Relaxed structures from a DFT study of an O vacancy holding one H in amorphous In-Ga oxide (In:Ga = 2:1)

They can include metastable forms and reference structures, such as a clean host or a free molecule. Learned potentials proposed many of the starting structures, and made any amorphous part.

A periodic cell (Ga24HIn48O107, charge +1), relaxed in r2SCAN:
180
Lattice="13.1454 0 0 0 13.1454 0 0 0 13.1454" pbc="T T T"
In 7.615 0.881 0.148
Ga 10.818 2.609 0.131
O 11.803 5.919 0.365
O 4.705 6.617 0.407
O 3.394 11.743 0.491
O 9.575 8.203 0.572
O 11.263 10.753 0.628
In 12.21 12.668 0.636
O 2.359 8.689 0.809
O 5.926 12.875 0.782
O 3.756 1.35 0.865
O 9.082 2.287 0.935
O 7.114 5.463 0.859
O 1.474 5.665 0.942
O 0.715 0.925 1.018
O 6.376 2.447 0.954
O 7.12 9.9 0.952
In 9.172 10.636 1.007
O 8.97 12.731 0.978
In 7.595 7.624 1.1
O 3.858 4.005 1.269
In 12.992 4.465 1.476
Ga 12.545 9.752 1.688
In 5.372 11.114 1.714
O 0.976 10.939 1.753
In 10.769 6.834 1.888
In 2.384 13.028 1.864
O 11.445 2.908 1.994
In 7.918 3.819 1.956
O 12.772 7.895 2.061
In 5.291 5.649 2.234
In 9.636 0.871 2.522
In 5.238 1.417 2.456
O 9.286 5.365 2.65
O 4.386 9.511 2.571
O 11.589 13.124 2.603
Ga 2.889 3.854 2.837
In 2.335 9.577 2.795
In 12.986 1.65 2.928
O 1.113 3.404 2.95
O 6.596 7.287 2.851
O 9.388 11.071 3.031
O 4.163 12.644 3.026
O 6.175 3.952 3.161
O 12.126 5.495 3.222
O 9.908 7.978 3.375
O 11.949 10.103 3.462
O 8.886 2.625 3.582
O 3.697 5.331 3.637
Ga 0.24 6.873 3.705
O 1.462 0.449 3.752
O 3.839 2.483 3.79
In 10.522 4.032 3.845
O 6.282 11.01 3.808
O 1.826 7.924 3.926
Ga 10.988 11.676 3.938
O 6.378 0.7 4.062
In 5.676 8.835 4.103
In 8.482 6.783 4.381
Ga 5.273 12.381 4.516
O 9.635 0.148 4.553
O 12.005 2.567 4.626
Ga 10.904 8.89 4.646
O 1.644 10.631 4.582
In 8.209 10.741 4.677
O 1.26 5.668 4.825
Ga 0.868 12.229 4.939
In 5.248 3.845 5.012
O 7.598 8.699 4.961
Ga 2.95 6.544 5.082
O 4.654 7.394 5.143
O 12.406 7.76 5.129
In 7.992 1.501 5.168
O 12.219 12.458 5.226
In 3.027 1.313 5.354
In 0.351 3.919 5.361
O 7.032 5.686 5.402
O 10.259 10.519 5.424
O 9.762 5.217 5.473
H 4.467 9.997 5.556
In 0.985 9.019 5.772
In 11.126 1.012 5.961
O 4.248 12.731 5.972
O 6.849 3.024 6.111
O 9.855 7.936 6.109
O 1.801 2.803 6.329
O 4.128 5.233 6.303
O 1.673 13.063 6.418
Ga 5.718 6.428 6.472
In 11.262 6.474 6.545
O 4.439 2.357 6.59
O 9.542 2.354 6.62
O 2.408 7.723 6.591
O 7.497 10.762 6.626
O 12.271 4.718 6.825
In 8.217 4.423 6.855
O 7.316 0.535 6.978
In 4.022 9.07 7.063
O 12.643 9.874 7.072
In 8.244 8.862 7.195
O 6.008 8.098 7.308
O 12.335 1.85 7.444
In 10.93 11.038 7.366
Ga 3.109 12.039 7.388
O 2.153 10.405 7.483
O 10.251 12.981 7.583
Ga 6.029 2.026 7.69
In 3.236 3.915 7.65
O 6.512 5.365 7.907
In 6.465 11.963 7.894
Ga 8.905 1.158 8.025
In 1.032 1.331 7.99
In 11.29 3.48 8.239
O 4.586 11.102 8.172
O 9.521 4.678 8.546
Ga 0.664 10.028 8.524
O 9.53 10.079 8.545
O 11.218 6.903 8.623
O 7.616 2.461 8.679
O 2.581 0.039 8.819
O 8.224 7.546 8.868
O 5.453 0.638 8.973
O 4.845 3.27 8.991
O 2.18 5.35 8.96
O 2.124 2.731 9.082
O 3.939 8.515 9.144
Ga 9.535 6.38 9.301
O 0.682 8.382 9.344
O 10.111 1.932 9.398
In 6.158 7.76 9.366
Ga 5.902 4.672 9.498
O 12.944 11.246 9.552
O 7.755 12.286 9.551
In 2.438 7.243 9.699
O 12.501 4.004 9.876
O 6.405 9.741 9.928
In 3.758 1.633 10.006
Ga 1.176 4.168 9.967
Ga 12.25 7.61 9.966
Ga 9.029 11.009 10.047
In 4.345 10.397 10.214
O 0.129 1.052 10.276
O 5.191 6.231 10.301
Ga 6.473 0.236 10.521
In 11.251 0.609 10.474
In 8.598 3.036 10.495
In 1.365 12.433 10.454
O 7.289 4.581 10.703
O 2.389 10.646 10.845
O 10.517 11.876 10.753
O 11.082 8.733 10.893
O 9.872 6.397 11.107
O 13.078 6.439 11.13
O 7.849 1.197 11.311
O 5.378 12.023 11.331
In 11.965 10.492 11.479
O 2.6 0.647 11.594
O 1.895 3.695 11.606
In 11.566 5.005 11.583
O 5.119 1.455 11.673
O 8.8 10.007 11.672
O 2.582 7.053 11.802
Ga 9.476 8.111 11.795
O 10.065 3.587 11.878
O 4.74 4.197 11.963
In 6.714 9.739 11.986
In 6.253 5.734 12.126
O 7.404 7.655 12.1
In 0.883 1.921 12.19
O 4.665 9.396 12.198
O 0.254 11.912 12.236
O 11.323 0.956 12.569
Ga 4.338 13.092 12.631
In 3 5.119 12.734
O 12.598 3.368 12.822
O 0.009 9.244 12.825
In 1.817 10.464 12.871
Ga 3.748 8.041 12.954
Ga 4.793 2.768 13.097
In 0.532 7.255 13.096

A periodic cell (Ga24HIn48O107, charge +1), relaxed in HSE06:
180
Lattice="13.1454 0 0 0 13.1454 0 0 0 13.1454" pbc="T T T"
Ga 10.805 2.614 0.128
In 7.595 0.899 0.177
O 11.796 5.902 0.362
O 4.683 6.602 0.406
O 3.373 11.755 0.5
O 9.586 8.157 0.57
O 11.238 10.769 0.631
In 12.206 12.676 0.635
O 2.364 8.698 0.8
O 5.912 12.866 0.784
O 3.744 1.341 0.878
O 9.059 2.328 0.933
O 7.098 5.452 0.866
O 1.452 5.671 0.903
O 7.147 9.919 0.94
O 0.712 0.92 1.008
O 6.351 2.436 1.002
In 9.156 10.693 1.041
O 8.935 12.773 1.039
In 7.628 7.588 1.107
O 3.843 3.994 1.262
In 12.994 4.463 1.464
Ga 12.529 9.756 1.684
In 5.374 11.107 1.711
O 0.97 10.915 1.76
In 10.773 6.822 1.886
In 2.38 13.035 1.862
O 11.431 2.888 1.998
In 7.897 3.836 1.984
O 12.749 7.897 2.061
In 5.271 5.677 2.242
In 9.674 0.94 2.516
In 5.219 1.371 2.456
O 9.283 5.372 2.65
O 4.374 9.541 2.592
O 11.593 13.137 2.592
Ga 2.891 3.845 2.829
O 6.58 7.312 2.821
In 2.327 9.571 2.79
In 12.996 1.658 2.923
O 1.118 3.395 2.895
O 4.161 12.641 3.03
O 9.373 11.067 3.057
O 6.17 4.025 3.189
O 12.125 5.493 3.199
O 9.913 7.968 3.372
O 11.924 10.119 3.45
O 8.883 2.647 3.588
O 3.652 5.353 3.594
O 1.461 0.447 3.739
Ga 0.223 6.873 3.703
O 3.847 2.483 3.797
In 10.527 4.042 3.835
O 6.278 11.005 3.816
O 1.806 7.921 3.906
Ga 10.973 11.701 3.937
O 6.368 0.706 4.075
In 5.667 8.824 4.098
In 8.506 6.791 4.392
O 9.667 0.19 4.533
Ga 5.271 12.377 4.516
O 12.03 2.591 4.622
Ga 10.903 8.904 4.624
O 1.621 10.625 4.579
In 8.195 10.708 4.68
O 1.241 5.664 4.821
Ga 0.871 12.236 4.936
In 5.262 3.806 5.019
Ga 2.942 6.551 5.038
O 7.584 8.689 4.957
O 4.661 7.361 5.104
O 12.4 7.771 5.128
In 8.004 1.492 5.164
O 12.223 12.477 5.21
In 3.041 1.316 5.363
In 0.351 3.928 5.404
O 7.079 5.711 5.422
O 10.253 10.523 5.42
O 9.788 5.22 5.459
H 4.469 9.985 5.577
In 0.977 9.023 5.764
In 11.148 1.027 5.957
O 4.239 12.725 5.967
O 6.875 3.019 6.112
O 9.85 7.936 6.094
O 1.822 2.814 6.331
O 4.147 5.2 6.272
O 1.682 13.079 6.408
Ga 5.715 6.413 6.45
In 11.257 6.48 6.538
O 2.414 7.74 6.547
O 4.461 2.349 6.592
O 9.557 2.348 6.607
O 7.495 10.744 6.63
In 8.226 4.439 6.836
O 12.268 4.733 6.841
O 7.331 0.528 6.984
In 4.01 9.069 7.076
O 12.655 9.912 7.069
In 8.252 8.855 7.187
O 5.971 8.075 7.3
In 10.917 11.04 7.346
O 12.355 1.87 7.443
Ga 3.12 12.041 7.4
O 2.164 10.414 7.495
O 10.268 12.986 7.562
Ga 6.051 2.019 7.698
In 3.267 3.914 7.652
O 6.51 5.343 7.893
In 6.483 11.956 7.898
Ga 8.932 1.172 8.006
In 1.049 1.339 7.979
O 4.601 11.117 8.192
In 11.3 3.489 8.252
O 9.541 4.701 8.497
Ga 0.671 10.031 8.522
O 9.533 10.087 8.53
O 11.215 6.935 8.603
O 7.637 2.442 8.688
O 2.563 0.042 8.819
O 8.211 7.535 8.831
O 5.463 0.649 8.982
O 4.853 3.27 8.992
O 2.201 5.347 8.964
O 2.141 2.727 9.076
O 3.919 8.514 9.148
Ga 9.541 6.391 9.276
In 6.148 7.75 9.339
O 0.684 8.37 9.319
O 10.122 1.925 9.405
Ga 5.929 4.662 9.492
O 12.981 11.228 9.587
O 7.729 12.238 9.578
In 2.427 7.241 9.704
O 12.516 4.026 9.871
In 3.772 1.631 10.01
Ga 1.194 4.159 9.959
Ga 12.249 7.616 9.955
O 6.38 9.7 9.96
Ga 9.037 10.99 10.049
In 4.352 10.392 10.235
O 0.117 1.045 10.317
O 5.237 6.221 10.3
Ga 6.463 0.211 10.53
In 11.246 0.613 10.506
In 8.588 2.993 10.517
In 1.371 12.437 10.471
O 7.288 4.537 10.72
O 10.527 11.871 10.738
O 11.104 8.744 10.895
O 2.409 10.666 10.88
O 9.891 6.409 11.076
O 13.058 6.458 11.136
O 7.824 1.174 11.339
O 5.329 12.047 11.32
In 11.973 10.499 11.481
O 2.596 0.663 11.586
O 1.884 3.702 11.609
In 11.572 5.003 11.581
O 8.801 9.965 11.646
O 5.101 1.469 11.694
O 2.588 7.049 11.79
Ga 9.513 8.106 11.806
O 10.08 3.577 11.852
O 4.735 4.199 11.981
In 6.733 9.657 11.998
In 6.253 5.71 12.132
O 7.41 7.614 12.132
In 0.895 1.929 12.195
O 4.683 9.39 12.223
O 0.247 11.907 12.251
O 11.267 0.941 12.591
Ga 4.322 13.097 12.633
In 2.998 5.121 12.736
O 12.591 3.35 12.83
O -0.001 9.248 12.841
Ga 3.744 8.035 12.948
In 1.809 10.467 12.885
Ga 4.785 2.772 13.117
In 0.514 7.26 13.09

A periodic cell (Ga24In48O108), relaxed in r2SCAN:
180
Lattice="13.1454 0 0 0 13.1454 0 0 0 13.1454" pbc="T T T"
In 7.548 0.874 0.147
Ga 10.772 2.589 0.13
Ga 4.76 2.724 0.069
O 11.805 5.897 0.336
O 3.346 11.698 0.449
O 4.672 6.578 0.462
O 9.626 8.154 0.534
O 11.252 10.738 0.609
In 12.161 12.663 0.609
O 2.296 8.666 0.819
O 5.887 12.802 0.784
O 3.716 1.245 0.948
O 9.041 2.256 0.934
O 7.092 5.416 0.869
O 1.457 5.637 0.938
O 7.174 9.822 0.893
O 8.921 12.705 0.926
O 0.668 0.896 1.008
In 9.168 10.614 0.987
O 6.316 2.352 1.106
In 7.672 7.541 1.099
O 3.794 3.933 1.261
In 12.982 4.436 1.463
In 5.386 10.982 1.625
Ga 12.55 9.732 1.673
O 0.976 10.923 1.747
In 10.787 6.795 1.881
In 2.306 12.923 1.871
O 11.423 2.906 1.978
In 7.862 3.781 1.988
O 12.763 7.873 2.041
In 5.277 5.715 2.318
O 4.419 9.329 2.385
In 9.554 0.796 2.522
In 5.206 1.083 2.519
O 9.286 5.333 2.616
O 11.539 13.114 2.589
Ga 2.886 3.748 2.835
In 2.409 9.597 2.817
In 12.949 1.623 2.917
O 6.681 7.283 2.859
O 1.089 3.37 2.974
O 9.401 11.1 2.992
O 4.035 12.384 3.062
O 6.207 4.102 3.247
O 12.136 5.474 3.207
O 9.907 7.966 3.336
O 11.935 10.079 3.436
O 8.835 2.571 3.581
O 3.643 5.248 3.629
O 6.349 10.962 3.588
O 1.416 0.432 3.748
Ga 0.249 6.868 3.677
O 3.857 2.398 3.783
In 10.49 3.992 3.819
O 1.835 7.918 3.886
Ga 10.988 11.647 3.916
In 5.689 8.848 4.082
O 6.273 0.482 4.165
In 8.489 6.789 4.368
O 1.56 10.629 4.548
O 9.558 0.116 4.569
O 11.974 2.544 4.613
Ga 10.887 8.872 4.627
In 8.174 10.81 4.62
Ga 4.99 11.857 4.62
O 1.243 5.685 4.837
In 5.182 3.795 5.004
Ga 2.954 6.539 5.044
O 4.7 7.277 4.994
O 7.637 8.728 4.957
Ga 0.829 12.233 4.951
In 7.865 1.432 5.136
O 12.412 7.756 5.097
O 12.171 12.453 5.22
In 0.35 3.905 5.306
O 4.474 10.155 5.285
In 3.035 1.284 5.375
O 9.786 5.192 5.437
O 10.235 10.504 5.391
O 7.11 5.735 5.483
In 0.985 9.01 5.741
In 11.071 1.01 5.944
O 6.817 3.023 6.093
O 9.88 7.917 6.081
O 4.22 12.784 6.054
O 1.785 2.794 6.313
O 4.101 5.224 6.296
Ga 5.687 6.426 6.429
O 1.616 13.062 6.429
In 11.278 6.443 6.497
O 2.461 7.759 6.527
O 4.412 2.38 6.619
O 9.52 2.369 6.608
O 7.484 10.812 6.581
In 8.197 4.417 6.841
O 12.295 4.695 6.805
O 7.304 0.567 7.03
In 8.229 8.879 7.111
In 4.01 9.141 7.061
O 12.639 9.877 7.051
O 5.941 8.117 7.245
In 10.916 11.043 7.322
O 12.294 1.823 7.443
Ga 3.091 12.057 7.408
O 2.147 10.414 7.478
O 10.226 12.984 7.591
Ga 6.002 2.046 7.707
In 3.203 3.924 7.655
O 6.447 5.4 7.929
In 6.425 11.983 7.854
Ga 8.887 1.2 8.005
In 1.004 1.338 7.985
In 11.268 3.478 8.202
O 4.573 11.09 8.194
O 9.521 4.702 8.493
Ga 0.657 10.014 8.506
O 9.513 10.071 8.491
O 11.241 6.903 8.575
O 7.594 2.53 8.663
O 2.558 0.051 8.831
O 8.21 7.546 8.78
O 5.428 0.665 8.993
O 4.801 3.279 9.02
O 2.16 5.359 8.969
O 2.091 2.736 9.084
O 3.932 8.504 9.145
Ga 9.544 6.409 9.23
In 6.134 7.695 9.285
O 0.703 8.362 9.319
O 10.072 1.936 9.4
Ga 5.872 4.668 9.511
O 12.937 11.228 9.541
O 7.686 12.218 9.562
In 2.46 7.233 9.746
O 12.471 3.99 9.857
Ga 12.278 7.576 9.93
O 6.381 9.66 9.934
In 3.738 1.658 10.049
Ga 1.147 4.178 9.969
Ga 9.001 10.97 10.007
In 4.347 10.362 10.24
O 0.097 1.031 10.265
O 5.16 6.224 10.332
In 11.219 0.585 10.437
In 1.353 12.418 10.448
Ga 6.434 0.189 10.521
In 8.561 3.024 10.509
O 7.265 4.575 10.708
O 10.485 11.85 10.723
O 2.373 10.622 10.831
O 11.112 8.703 10.851
O 9.885 6.38 11.039
O 13.095 6.405 11.106
O 7.793 1.181 11.305
O 5.297 12.03 11.31
In 11.948 10.477 11.451
O 2.559 0.652 11.6
O 1.87 3.688 11.604
In 11.55 4.983 11.563
O 8.815 9.928 11.609
O 5.075 1.447 11.751
O 2.594 7.047 11.841
Ga 9.524 8.074 11.768
O 10.027 3.587 11.888
O 4.743 4.141 12.021
In 6.742 9.587 11.962
O 7.431 7.558 12.109
In 0.847 1.907 12.179
In 6.22 5.694 12.152
O 0.226 11.895 12.223
O 4.677 9.377 12.256
O 11.273 0.944 12.538
Ga 4.277 13.065 12.64
In 2.998 5.092 12.748
O 12.565 3.341 12.808
O 13.125 9.222 12.81
In 1.786 10.429 12.851
Ga 3.747 8.04 13.048
In 0.535 7.236 13.088

A periodic cell (Ga24HIn48O107, charge -1), relaxed in r2SCAN:
180
Lattice="13.1454 0 0 0 13.1454 0 0 0 13.1454" pbc="T T T"
In 7.568 0.738 0.126
Ga 4.787 2.706 0.07
Ga 10.76 2.597 0.156
O 11.908 6.02 0.301
O 4.691 6.545 0.414
O 9.699 8.166 0.508
O 3.307 11.72 0.548
In 11.993 12.696 0.586
O 11.294 10.663 0.697
O 9.047 12.571 0.721
O 7.037 5.121 0.794
O 2.31 8.665 0.792
O 5.853 12.733 0.807
O 1.516 5.706 0.921
O 0.596 0.902 1.002
O 3.74 1.245 0.974
O 9.074 2.093 0.983
O 6.344 2.282 1.035
O 7.197 9.819 0.978
In 8.001 6.994 1.115
In 9.186 10.506 1.065
O 3.857 3.957 1.278
In 5.313 10.804 1.33
In 13.056 4.486 1.415
O 0.94 10.912 1.772
O 11.462 3.07 1.938
In 10.954 6.958 1.882
Ga 12.496 9.874 1.916
In 2.271 13.02 1.908
In 7.883 3.603 1.996
O 12.853 8.043 2.076
In 5.299 5.569 2.215
O 9.264 5.588 2.432
In 5.333 0.99 2.509
O 4.332 9.449 2.547
O 11.441 0.012 2.604
In 9.258 0.545 2.587
O 6.709 7.162 2.721
Ga 2.93 3.722 2.849
In 2.285 9.532 2.755
In 12.87 1.659 2.878
O 1.133 3.378 2.926
O 9.304 11.323 3.043
O 12.184 5.575 3.154
O 6.281 4.057 3.263
O 10.002 8.125 3.329
O 3.92 12.695 3.39
O 7.17 0.662 3.454
O 9.01 2.728 3.604
O 11.92 10.243 3.634
In 10.582 4.094 3.726
O 3.712 5.24 3.656
Ga 0.291 6.869 3.746
O 6.141 10.94 3.731
O 1.31 0.456 3.75
O 3.971 2.387 3.757
In 5.827 8.71 3.84
O 1.868 7.9 3.931
Ga 10.921 11.808 4.07
In 8.585 6.867 4.317
O 12.018 2.618 4.599
O 1.649 10.65 4.561
In 8.06 10.902 4.638
Ga 4.639 11.527 4.648
O 9.701 0.19 4.712
Ga 10.887 8.974 4.727
O 1.287 5.668 4.872
O 7.657 8.771 4.864
In 5.206 3.821 4.991
O 4.693 7.461 5.035
Ga 0.835 12.239 4.961
In 8.026 1.611 5.137
Ga 2.999 6.543 5.053
O 12.436 7.804 5.118
In 3.152 1.189 5.292
O 9.844 5.295 5.321
In 0.41 3.871 5.364
O 7.152 5.856 5.431
H 4.177 10.124 5.393
O 12.208 12.468 5.387
O 10.133 10.586 5.47
In 1.011 9.038 5.769
In 11.162 1.123 5.984
O 6.87 3.112 6.103
O 9.88 7.956 6.086
O 4.414 12.648 6.127
O 1.894 2.753 6.275
O 4.164 5.282 6.289
Ga 5.731 6.502 6.397
O 1.765 13.038 6.398
O 4.49 2.335 6.547
In 11.314 6.48 6.487
O 9.578 2.464 6.64
O 2.478 7.757 6.555
O 7.339 10.786 6.568
In 8.254 4.544 6.759
O 12.325 4.736 6.797
O 7.367 0.628 6.954
O 12.645 9.914 7.034
In 8.268 8.954 7.11
In 3.997 9.081 7.187
O 5.952 8.179 7.259
O 12.407 1.948 7.412
In 10.961 11.156 7.351
O 2.172 10.405 7.468
Ga 3.146 12.041 7.473
In 3.238 3.912 7.607
Ga 6.05 2.076 7.696
In 6.373 12.087 7.78
O 10.339 13.113 7.77
O 6.515 5.486 7.893
In 1.077 1.322 7.968
Ga 8.924 1.294 8.024
In 11.29 3.544 8.21
O 4.603 11.007 8.221
O 9.561 4.813 8.381
O 11.285 6.958 8.544
Ga 0.66 10.029 8.492
O 9.511 10.159 8.452
O 7.608 2.513 8.714
O 8.25 7.618 8.782
O 2.604 0.04 8.855
O 4.855 3.285 8.941
O 2.176 5.337 8.919
O 5.439 0.667 8.954
O 2.143 2.739 9.068
Ga 9.592 6.471 9.2
O 0.743 8.36 9.241
O 3.947 8.484 9.23
In 6.18 7.662 9.28
O 10.109 2.059 9.437
Ga 5.939 4.665 9.43
O 12.96 11.263 9.511
O 7.601 12.144 9.555
In 2.447 7.197 9.733
O 12.485 3.987 9.868
Ga 12.343 7.58 9.908
Ga 1.163 4.178 9.954
Ga 8.966 10.956 10.02
In 3.752 1.695 10.067
O 6.358 9.547 10.119
O 0.121 1.016 10.178
In 11.234 0.55 10.295
O 5.169 6.179 10.276
In 4.409 10.358 10.322
Ga 6.409 0.166 10.51
In 1.375 12.424 10.469
In 8.565 2.994 10.603
O 7.289 4.57 10.663
O 10.465 11.843 10.726
O 11.145 8.716 10.76
O 2.437 10.657 10.874
O 0.031 6.378 11.033
O 9.947 6.38 11.007
O 7.79 1.133 11.293
O 5.211 12.078 11.311
In 11.973 10.49 11.396
O 2.546 0.665 11.628
O 1.857 3.664 11.593
In 11.578 4.989 11.573
O 8.838 9.835 11.57
O 5.075 1.448 11.736
Ga 9.649 8.076 11.745
O 2.656 7.051 11.813
O 9.966 3.676 12.011
O 4.702 4.09 11.982
In 6.18 5.627 12.104
In 6.844 9.343 12.102
In 0.748 1.886 12.154
O 7.502 7.36 12.204
O 0.179 11.943 12.237
O 11.352 1.03 12.427
O 0.114 9.198 12.466
O 4.762 9.478 12.554
Ga 4.207 13.097 12.641
In 2.992 5.067 12.721
O 12.56 3.402 12.783
In 1.735 10.468 12.865
In 0.585 7.287 13.021
Ga 3.76 8.018 13.037

A periodic cell (Ga24HIn48O107, charge -1), relaxed in HSE06:
180
Lattice="13.1454 0 0 0 13.1454 0 0 0 13.1454" pbc="T T T"
In 7.528 0.76 0.145
Ga 4.768 2.715 0.081
Ga 10.735 2.6 0.182
O 11.889 6.01 0.295
O 4.661 6.529 0.407
O 9.684 8.142 0.502
O 3.291 11.739 0.553
In 12.04 12.689 0.613
O 11.265 10.684 0.71
O 7.016 5.101 0.809
O 2.336 8.683 0.793
O 8.965 12.592 0.773
O 5.822 12.736 0.819
O 1.485 5.713 0.886
O 7.199 9.874 0.932
O 0.608 0.911 0.995
O 3.729 1.248 0.989
O 9.039 2.119 1.006
O 6.313 2.284 1.056
In 7.999 6.956 1.112
In 9.168 10.549 1.102
In 5.286 10.784 1.24
O 3.833 3.956 1.272
In 13.043 4.49 1.406
O 0.931 10.897 1.771
O 11.454 3.078 1.946
In 10.943 6.956 1.875
Ga 12.486 9.863 1.892
In 2.281 13.041 1.913
In 7.84 3.597 2.031
O 12.829 8.036 2.074
In 5.278 5.599 2.22
O 9.248 5.62 2.437
In 5.324 0.976 2.512
O 11.438 0.029 2.593
In 9.25 0.565 2.587
O 4.327 9.576 2.608
O 6.672 7.207 2.671
Ga 2.923 3.73 2.848
In 2.282 9.539 2.753
In 12.87 1.674 2.875
O 1.127 3.382 2.889
O 12.174 5.579 3.141
O 9.296 11.323 3.071
O 6.254 4.106 3.28
O 10.011 8.123 3.33
O 7.169 0.729 3.443
O 3.911 12.746 3.453
O 8.998 2.777 3.624
O 3.678 5.266 3.62
O 11.913 10.249 3.611
O 1.29 0.451 3.719
In 10.588 4.099 3.73
Ga 0.279 6.873 3.738
O 3.964 2.408 3.769
In 5.828 8.729 3.84
O 6.172 10.944 3.811
O 1.854 7.903 3.906
Ga 10.926 11.819 4.053
In 8.605 6.878 4.318
O 12.04 2.635 4.603
O 1.634 10.649 4.556
O 9.715 0.229 4.679
Ga 10.903 8.98 4.709
In 8.078 10.863 4.669
Ga 4.642 11.518 4.653
O 1.276 5.673 4.862
O 7.657 8.753 4.871
Ga 0.841 12.249 4.945
In 5.212 3.799 4.999
Ga 2.997 6.553 5.012
O 4.708 7.432 4.985
In 8.04 1.614 5.139
O 12.444 7.81 5.122
In 3.192 1.175 5.288
O 9.861 5.306 5.317
In 0.419 3.884 5.385
O 7.186 5.877 5.434
H 4.158 10.115 5.402
O 12.215 12.482 5.361
O 10.153 10.588 5.46
In 1.011 9.045 5.755
In 11.174 1.127 5.974
O 6.888 3.109 6.104
O 9.903 7.963 6.077
O 4.433 12.626 6.149
O 1.909 2.764 6.278
O 4.175 5.258 6.262
Ga 5.731 6.493 6.369
O 1.793 13.052 6.367
O 4.508 2.322 6.545
In 11.32 6.477 6.481
O 2.487 7.777 6.513
O 9.592 2.462 6.642
O 7.396 10.758 6.613
In 8.263 4.553 6.74
O 12.317 4.729 6.802
O 7.357 0.616 6.941
O 12.666 9.945 7.03
In 8.32 8.942 7.123
In 3.977 9.082 7.213
O 5.894 8.15 7.257
In 10.965 11.159 7.327
O 12.415 1.923 7.43
O 2.184 10.412 7.475
Ga 3.158 12.04 7.479
In 3.263 3.909 7.607
Ga 6.069 2.054 7.693
O 10.306 13.094 7.667
In 6.384 12.068 7.772
In 1.109 1.339 7.922
O 6.521 5.459 7.869
Ga 8.942 1.272 8.004
In 11.291 3.525 8.211
O 4.612 11.005 8.24
O 9.568 4.807 8.364
O 11.271 6.967 8.527
Ga 0.673 10.027 8.49
O 9.563 10.144 8.455
O 7.625 2.461 8.72
O 2.579 0.04 8.843
O 8.236 7.596 8.754
O 4.87 3.277 8.932
O 2.186 5.328 8.918
O 5.447 0.654 8.964
O 2.161 2.729 9.066
Ga 9.587 6.461 9.19
O 0.741 8.349 9.224
O 3.915 8.483 9.245
In 6.168 7.659 9.261
O 10.119 2.013 9.441
Ga 5.964 4.655 9.415
O 13.009 11.248 9.54
O 7.604 12.107 9.552
In 2.432 7.187 9.731
O 12.488 4.007 9.852
Ga 1.169 4.159 9.94
Ga 12.338 7.571 9.887
Ga 8.998 10.948 10.008
In 3.777 1.686 10.061
O 6.323 9.51 10.141
O 0.111 1.028 10.275
O 5.21 6.166 10.262
In 4.408 10.359 10.332
In 11.235 0.586 10.422
Ga 6.423 0.129 10.504
In 1.38 12.443 10.484
In 8.562 2.949 10.6
O 7.279 4.511 10.676
O 10.492 11.843 10.709
O 11.189 8.723 10.769
O 2.456 10.686 10.911
O 0.007 6.387 11.035
O 9.959 6.395 10.991
O 7.774 1.106 11.313
O 5.208 12.081 11.32
In 12.002 10.499 11.386
O 8.842 9.791 11.518
O 2.565 0.677 11.618
O 1.844 3.687 11.592
In 11.58 4.973 11.573
O 5.064 1.46 11.752
O 2.647 7.052 11.8
Ga 9.707 8.085 11.752
O 9.979 3.643 11.981
O 4.682 4.095 11.991
In 6.176 5.594 12.105
In 6.869 9.296 12.094
In 0.794 1.911 12.177
O 7.459 7.319 12.236
O 0.182 11.938 12.249
O 11.267 0.996 12.514
O 0.096 9.211 12.528
O 4.783 9.462 12.575
Ga 4.201 13.113 12.642
In 2.984 5.074 12.726
O 12.55 3.381 12.79
In 1.733 10.47 12.879
In 0.56 7.285 13.005
Ga 3.753 8.007 13.017
